Relaxed surfaces of MgMnTa4O12 (Cmmm)

Miller indices refer to the conventional cell with roughly a = 6.7 Å, b = 6.7 Å, c = 9.3 Å. A slab's termination, or an adsorbate's site, needn't be the most stable one. Unless it was free, the lattice is the bulk crystal's, which may come from another functional.

A (010) slab (6 Mg, 6 Mn, 72 O and 24 Ta atoms), relaxed in RPBE:
108
Lattice="11.593 0 0 -3.4856 11.0566 0 0 0 24.5078" pbc="T T F"
O 3.376 1.776 7.527
O 0.679 3.753 7.527
O 7.429 7.305 7.527
O 4.733 9.282 7.527
O 5.797 0.001 7.567
O -1.742 5.529 7.567
Mg 2.027 2.765 8.608
Mg 6.081 8.293 8.608
O 8.435 0.689 8.659
Ta 4.503 0.95 8.686
O 0.733 1 8.682
O 5.66 2.723 8.659
O 9.988 2.806 8.658
O 3.321 4.53 8.683
Ta -0.448 4.58 8.686
O 7.212 4.842 8.658
O 0.896 6.217 8.659
O 4.787 6.528 8.682
Ta 8.557 6.478 8.686
O -1.879 8.252 8.659
O 2.449 8.334 8.658
Ta 3.606 10.109 8.686
O 7.375 10.058 8.683
O -0.327 10.37 8.658
Mn 7.825 2.767 8.803
Mn 0.286 8.295 8.803
Ta 10.332 0.926 9.015
Ta 5.316 4.604 9.015
Ta 2.792 6.454 9.015
Ta -2.223 10.132 9.015
O 5.797 0 10.152
O -1.743 5.528 10.152
O 3.421 1.742 10.275
O 0.632 3.787 10.275
O 7.475 7.27 10.275
O 4.686 9.315 10.275
O 10.313 0.939 10.881
O 5.334 4.59 10.881
O 2.774 6.468 10.881
O -2.205 10.119 10.881
O 7.823 2.764 10.964
O 0.284 8.293 10.964
Mg 0 0 12.254
Mn 5.797 0 12.254
O 8.079 0.181 12.253
O 1.264 1.724 12.254
Ta 3.275 1.849 12.254
Ta 9.04 1.872 12.254
O 5.283 2.232 12.253
O 10.364 3.297 12.255
Ta 0.779 3.679 12.254
Ta 6.607 3.656 12.254
O 2.79 3.805 12.254
O 7.567 5.347 12.255
Mn -1.743 5.528 12.254
Mg 4.054 5.528 12.254
O 0.54 5.709 12.253
O 5.318 7.252 12.254
Ta 1.501 7.4 12.254
Ta 7.329 7.377 12.254
O -2.257 7.76 12.253
O 2.825 8.825 12.255
Ta -0.933 9.185 12.254
Ta 4.832 9.208 12.254
O 6.844 9.333 12.254
O 0.028 10.876 12.255
O 7.823 2.764 13.544
O 0.284 8.292 13.544
O 10.312 0.938 13.627
O 5.333 4.589 13.627
O 2.773 6.466 13.627
O -2.206 10.117 13.627
O 3.421 1.742 14.233
O 0.632 3.787 14.233
O 7.475 7.27 14.233
O 4.686 9.315 14.233
O 5.796 0 14.355
O -1.743 5.528 14.355
Ta 10.331 0.925 15.493
Ta 5.315 4.602 15.493
Ta 2.791 6.453 15.493
Ta -2.224 10.131 15.493
Mn 7.822 2.762 15.705
Mn 0.282 8.29 15.705
O 8.434 0.687 15.849
Ta 4.502 0.948 15.822
O 0.732 0.999 15.825
O 5.658 2.722 15.849
O 9.987 2.805 15.848
O 3.321 4.529 15.826
Ta -0.449 4.578 15.822
O 7.212 4.84 15.848
O 0.895 6.215 15.849
O 4.786 6.527 15.825
Ta 8.555 6.476 15.822
O -1.881 8.251 15.849
O 2.447 8.333 15.848
Ta 3.604 10.107 15.822
O 7.374 10.057 15.826
O -0.327 10.368 15.848
Mg 2.026 2.764 15.9
Mg 6.08 8.292 15.9
O 5.796 -0.001 16.941
O -1.743 5.528 16.941
O 3.374 1.775 16.981
O 0.678 3.752 16.981
O 7.428 7.303 16.981
O 4.732 9.28 16.981

A (010) slab with H added as an adsorbate (1 H, 6 Mg, 6 Mn, 72 O and 24 Ta atoms), relaxed in RPBE with the first 72 atoms held:
109
Lattice="11.593 0 0 -3.4856 11.0566 0 0 0 24.5078" pbc="T T F"
O 5.797 0.001 6.317
O 3.376 1.776 6.277
O 0.679 3.753 6.277
O -1.742 5.529 6.317
O 7.429 7.305 6.277
O 4.733 9.282 6.277
O 8.435 0.689 7.409
Ta 4.503 0.95 7.436
O 0.733 1 7.432
O 5.66 2.723 7.409
Mg 2.027 2.765 7.358
O 9.988 2.806 7.408
O 3.321 4.53 7.433
Ta -0.448 4.58 7.436
O 7.212 4.842 7.408
O 0.896 6.217 7.409
O 4.787 6.528 7.432
Ta 8.557 6.478 7.436
O -1.879 8.252 7.409
O 2.449 8.334 7.408
Mg 6.081 8.293 7.358
Ta 3.606 10.109 7.436
O 7.375 10.058 7.433
O -0.327 10.37 7.408
Mn 7.825 2.767 7.553
Mn 0.286 8.295 7.553
Ta 10.332 0.926 7.765
Ta 5.316 4.604 7.765
Ta 2.792 6.454 7.765
Ta -2.223 10.132 7.765
O 5.797 0 8.902
O -1.743 5.528 8.902
O 3.421 1.742 9.025
O 0.632 3.787 9.025
O 7.475 7.27 9.025
O 4.686 9.315 9.025
O 10.313 0.939 9.631
O 5.334 4.59 9.631
O 2.774 6.468 9.631
O -2.205 10.119 9.631
O 7.823 2.764 9.714
O 0.284 8.293 9.714
Mg 0 0 11.004
Mn 5.797 0 11.004
O 8.079 0.181 11.003
O 1.264 1.724 11.004
Ta 3.275 1.849 11.004
Ta 9.04 1.872 11.004
O 5.283 2.232 11.003
O 10.364 3.297 11.005
Ta 0.779 3.679 11.004
Ta 6.607 3.656 11.004
O 2.79 3.805 11.004
O 7.567 5.347 11.005
Mn -1.743 5.528 11.004
Mg 4.054 5.528 11.004
O 0.54 5.709 11.003
O 5.318 7.252 11.004
Ta 1.501 7.4 11.004
Ta 7.329 7.377 11.004
O -2.257 7.76 11.003
O 2.825 8.825 11.005
Ta -0.933 9.185 11.004
Ta 4.832 9.208 11.004
O 6.844 9.333 11.004
O 0.028 10.876 11.005
O 7.823 2.764 12.294
O 0.284 8.292 12.294
O 10.312 0.938 12.377
O 5.333 4.589 12.377
O 2.773 6.466 12.377
O -2.206 10.117 12.377
O 3.389 1.765 13.048
O 0.659 3.77 13.005
O 7.475 7.275 13.011
O 4.676 9.326 13.038
O 5.732 0.074 13.119
O -1.725 5.521 13.134
Ta 10.352 0.925 14.233
Ta 5.333 4.607 14.232
Ta 2.801 6.439 14.234
Ta -2.215 10.127 14.232
Ta 4.597 0.876 14.442
Mn 7.847 2.767 14.405
Mn 0.288 8.265 14.403
Mg 2.018 2.766 14.53
O 8.452 0.657 14.631
O 0.744 0.999 14.564
O 5.609 2.695 14.628
O 10.003 2.796 14.609
O 3.334 4.527 14.594
Ta -0.428 4.566 14.587
O 7.226 4.816 14.603
O 0.914 6.209 14.607
O 4.812 6.517 14.571
Ta 8.589 6.462 14.577
Mg 6.148 8.248 14.618
O -1.85 8.256 14.609
O 2.489 8.331 14.628
O 7.398 10.047 14.579
O -0.299 10.424 14.585
Ta 3.705 10.04 14.655
O 0.719 3.734 15.729
O -1.719 5.516 15.713
O 2.331 11.046 15.68
O 3.308 1.771 15.814
O 7.463 7.279 15.752
O 4.807 9.233 15.811
H 3.579 2.194 16.639
